Relaxed crystal structures

AlSi2O5(OH) (P1), relaxed in r2SCAN+D4:
{"group": "P1", "cell": {"a": 4.876, "b": 5.183, "c": 5.395, "alpha": 86.88, "beta": 94.51, "gamma": 118.27}, "sites": [["Al", "1a", 0.465, 0.99, 0.995], ["Si", "1a", 0.0112, 0.4684, 0.6714], ["Si", "1a", 0.479, 0.4724, 0.3439], ["O", "1a", 0.3039, 0.2027, 0.1329], ["O", "1a", 0.8273, 0.2257, 0.8826], ["O", "1a", 0.7902, 0.448, 0.4231], ["O", "1a", 0.1735, 0.7902, 0.779], ["O", "1a", 0.2704, 0.385, 0.5812], ["O", "1a", 0.5317, 0.7732, 0.2184], ["H", "1a", 0.1069, 0.1872, 0.0433]]}

Al2Si3O8(OH)2 (P1), relaxed in r2SCAN+D4:
{"group": "P1", "cell": {"a": 4.951, "b": 4.963, "c": 8.677, "alpha": 96.27, "beta": 87.42, "gamma": 60.33}, "sites": [["Al", "1a", 0, 0, 0], ["Al", "1a", 0.333, 0.3345, 0.0001], ["Si", "1a", 0.0989, 0.5565, 0.6823], ["Si", "1a", 0.7557, 0.2094, 0.6827], ["Si", "1a", 0.6289, 0.7186, 0.1718], ["O", "1a", 0.9566, 0.3838, 0.1073], ["O", "1a", 0.3265, 0.6974, 0.1077], ["O", "1a", 0.6435, 0.0168, 0.1086], ["O", "1a", 0.6047, 0.7534, 0.3586], ["O", "1a", 0.0891, 0.6277, 0.8699], ["O", "1a", 0.2964, 0.0283, 0.8759], ["O", "1a", 0.6956, 0.2351, 0.8702], ["O", "1a", 0.4398, 0.2736, 0.6058], ["O", "1a", 0.8322, 0.4741, 0.6419], ["O", "1a", 0.029, 0.8646, 0.607], ["H", "1a", 0.5069, 0.9519, 0.4264], ["H", "1a", 0.4823, 0.8392, 0.8292]]}

Al2Si3O8(OH)2·H2O (P1), relaxed in r2SCAN+D4:
{"group": "P1", "cell": {"a": 4.957, "b": 4.955, "c": 9.547, "alpha": 77.76, "beta": 83.51, "gamma": 60.37}, "sites": [["Al", "1a", 0, 0, 0], ["Al", "1a", 0.3335, 0.334, 0.0011], ["Si", "1a", 0.0341, 0.7657, 0.7086], ["Si", "1a", 0.6886, 0.4213, 0.7082], ["Si", "1a", 0.6631, 0.6048, 0.1575], ["O", "1a", 0.9787, 0.3123, 0.0996], ["O", "1a", 0.35, 0.6255, 0.097], ["O", "1a", 0.6701, 0.9421, 0.1], ["O", "1a", 0.6439, 0.5555, 0.3307], ["O", "1a", 0.0599, 0.7142, 0.8808], ["O", "1a", 0.2711, 0.1111, 0.8866], ["O", "1a", 0.6697, 0.3214, 0.8805], ["O", "1a", 0.3579, 0.5384, 0.6387], ["O", "1a", 0.7593, 0.7125, 0.669], ["O", "1a", 0.9483, 0.1262, 0.6385], ["O", "1a", 0.3993, 0.1733, 0.3969], ["H", "1a", 0.4486, 0.9507, 0.8457], ["H", "1a", 0.5597, 0.4111, 0.3729], ["H", "1a", 0.2261, 0.2075, 0.4615], ["H", "1a", 0.4936, 0.9539, 0.3862]]}

AlSi2O5(OH) (P-1), relaxed in r2SCAN+D4:
{"group": "P-1", "cell": {"a": 5.141, "b": 5.158, "c": 9.261, "alpha": 96.16, "beta": 100.59, "gamma": 59.94}, "sites": [["Al", "2i", 0.3331, 0.3337, 0.0001], ["Si", "2i", 0.7491, 0.9941, 0.2942], ["Si", "2i", 0.4372, 0.6511, 0.2952], ["O", "2i", 0.6491, 0.0035, 0.1163], ["O", "2i", 0.425, 0.6158, 0.1169], ["O", "2i", 0.0343, 0.3866, 0.1096], ["O", "2i", 0.6711, 0.7715, 0.3625], ["O", "2i", 0.5576, 0.3273, 0.3614], ["O", "2i", 0.1052, 0.894, 0.3345], ["H", "2i", 0.0491, 0.2219, 0.1567]]}

AlSi2O5(OH) (P1), no spin, relaxed in r2SCAN+D4:
{"group": "P1", "cell": {"a": 4.822, "b": 8.586, "c": 7.368, "alpha": 69.55, "beta": 88.99, "gamma": 69.7}, "sites": [["Al", "1a", 0, 0, 0], ["Al", "1a", 0.6421, 0.6661, 0.6792], ["Si", "1a", 0.4172, 0.3444, 0.3465], ["Si", "1a", 0.9091, 0.3538, 0.0942], ["Si", "1a", 0.4939, 0.0278, 0.7403], ["Si", "1a", 0.1479, 0.68, 0.4262], ["O", "1a", 0.1095, 0.1742, 0.0384], ["O", "1a", 1.0414, 0.8343, 0.2158], ["O", "1a", 0.2343, 0.9605, 0.8276], ["O", "1a", 0.6326, 0.0911, 0.8877], ["O", "1a", 0.7457, 0.846, 0.7142], ["O", "1a", 0.7023, 0.5051, 0.9081], ["O", "1a", 0.8878, 0.6147, 0.5206], ["O", "1a", 0.2759, 0.7479, 0.5765], ["O", "1a", 0.414, 0.5061, 0.4076], ["O", "1a", 0.3892, 0.18, 0.5267], ["O", "1a", 0.7266, 0.2684, 0.2605], ["O", "1a", 0.1471, 0.4114, 0.1771], ["H", "1a", 0.3101, 0.1646, 0.9966], ["H", "1a", 0.9487, 0.8376, 0.6745]]}

Al2Si3O8(OH)2·H2O (P1), no spin, relaxed in r2SCAN+D4:
{"group": "P1", "cell": {"a": 4.957, "b": 4.955, "c": 9.547, "alpha": 77.75, "beta": 83.51, "gamma": 60.37}, "sites": [["Al", "1a", 0, 0, 0], ["Al", "1a", 0.3336, 0.334, 0.0011], ["Si", "1a", 0.0341, 0.7658, 0.7086], ["Si", "1a", 0.6886, 0.4214, 0.7082], ["Si", "1a", 0.6631, 0.6048, 0.1575], ["O", "1a", 0.9787, 0.3123, 0.0996], ["O", "1a", 0.35, 0.6255, 0.097], ["O", "1a", 0.6701, 0.9421, 0.1], ["O", "1a", 0.6438, 0.5555, 0.3307], ["O", "1a", 0.0599, 0.7142, 0.8808], ["O", "1a", 0.2711, 0.1111, 0.8866], ["O", "1a", 0.6697, 0.3214, 0.8805], ["O", "1a", 0.3579, 0.5385, 0.6387], ["O", "1a", 0.7592, 0.7126, 0.669], ["O", "1a", 0.9483, 0.1263, 0.6385], ["O", "1a", 0.3991, 0.1733, 0.3969], ["H", "1a", 0.4486, 0.9508, 0.8456], ["H", "1a", 0.5597, 0.4111, 0.3729], ["H", "1a", 0.2258, 0.2076, 0.4614], ["H", "1a", 0.4935, 0.954, 0.3862]]}

Al2Si3O8(OH)2·H2O (P1), relaxed in r2SCAN+rVV10:
{"group": "P1", "cell": {"a": 4.955, "b": 4.955, "c": 9.472, "alpha": 77.84, "beta": 83.89, "gamma": 60.36}, "sites": [["Al", "1a", 0, 0, 0], ["Al", "1a", 0.3334, 0.3339, 0.0013], ["Si", "1a", 0.0293, 0.7671, 0.7064], ["Si", "1a", 0.684, 0.4228, 0.706], ["Si", "1a", 0.6653, 0.6041, 0.1587], ["O", "1a", 0.9803, 0.3115, 0.1005], ["O", "1a", 0.3512, 0.6254, 0.0977], ["O", "1a", 0.6716, 0.9417, 0.101], ["O", "1a", 0.6479, 0.5535, 0.3335], ["O", "1a", 0.0573, 0.7147, 0.8801], ["O", "1a", 0.2695, 0.1115, 0.8855], ["O", "1a", 0.6677, 0.3225, 0.8798], ["O", "1a", 0.3521, 0.5393, 0.636], ["O", "1a", 0.7531, 0.715, 0.6663], ["O", "1a", 0.9434, 0.1278, 0.6359], ["O", "1a", 0.3941, 0.1787, 0.3942], ["H", "1a", 0.4467, 0.9512, 0.8442], ["H", "1a", 0.5601, 0.4118, 0.3749], ["H", "1a", 0.216, 0.2174, 0.4562], ["H", "1a", 0.4911, 0.9569, 0.3871]]}
